Relaxed point defects in K2PaBiO6 (Fm-3m)

Each is one defect in a periodic cell, named by the atoms that it adds and removes. Nearby atoms may have rearranged, and its site needn't be the most stable one. Unless it was free, the lattice is the bulk crystal's, which may come from another functional.

One O vacancy (Bi6K12O35Pa6), relaxed in PBEsol:
59
Lattice="8.5126 4.2563 -4.2563 4.2563 -8.5126 -4.2563 -12.7688 12.7688 0" pbc="T T T"
O 8.551 -4.245 -6.418
K 6.422 -2.139 -6.383
O 4.279 -0.008 -6.42
K 2.166 2.126 -6.374
K 6.412 2.096 -6.403
O -0.003 4.275 -6.388
O 0.202 8.505 -6.426
K -2.101 10.66 -6.353
O 8.6 0.022 -6.346
O 4.291 4.236 -6.341
K -2.176 6.339 -6.339
K 2.193 6.273 -6.273
O 4.456 -6.433 -4.258
Bi 4.324 -4.267 -4.256
O 4.293 -2.163 -4.281
O 2.157 0.037 -4.274
Pa 4.311 -0.001 -4.289
O 6.477 0.088 -4.313
O -4.171 2.018 -4.257
O 4.294 2.161 -4.268
Bi -4.322 4.257 -4.257
O -2.197 4.251 -4.251
O 2.128 4.251 -4.251
Bi 4.264 4.25 -4.25
O 6.429 4.253 -4.253
Pa 8.508 4.255 -4.255
O -0.003 6.388 -4.275
O -6.355 8.53 -4.294
Pa -4.201 8.545 -4.255
Bi 0.058 8.497 -4.268
O -2.036 8.57 -4.344
O 0.087 10.603 -4.278
O 2.23 -4.354 -4.195
Pa 0.062 -4.269 -4.221
O 0.099 -2.107 -4.209
O -2.026 -0.062 -4.159
Pa -4.195 -0.035 -4.243
Bi 0.067 -0.001 -4.245
O -0.005 2.114 -4.225
Pa -0.033 4.249 -4.249
O 4.291 6.341 -4.236
O -4.16 6.488 -4.248
O 2.159 8.484 -4.213
O -4.233 10.677 -4.248
O -2.097 12.726 -4.228
Bi -4.199 12.78 -4.241
O -4.054 14.939 -4.249
K 2.23 -2.233 -2.222
K -2.163 2.166 -2.166
K 2.192 2.232 -2.232
O -8.416 12.76 -2.232
O 0.2 0.002 -2.08
O -0.005 4.225 -2.114
K -2.128 6.369 -2.143
O -8.414 8.465 -2.15
O -4.219 8.537 -2.093
K -6.384 10.655 -2.112
O -4.171 4.257 -2.018
K -6.283 6.478 -2.024
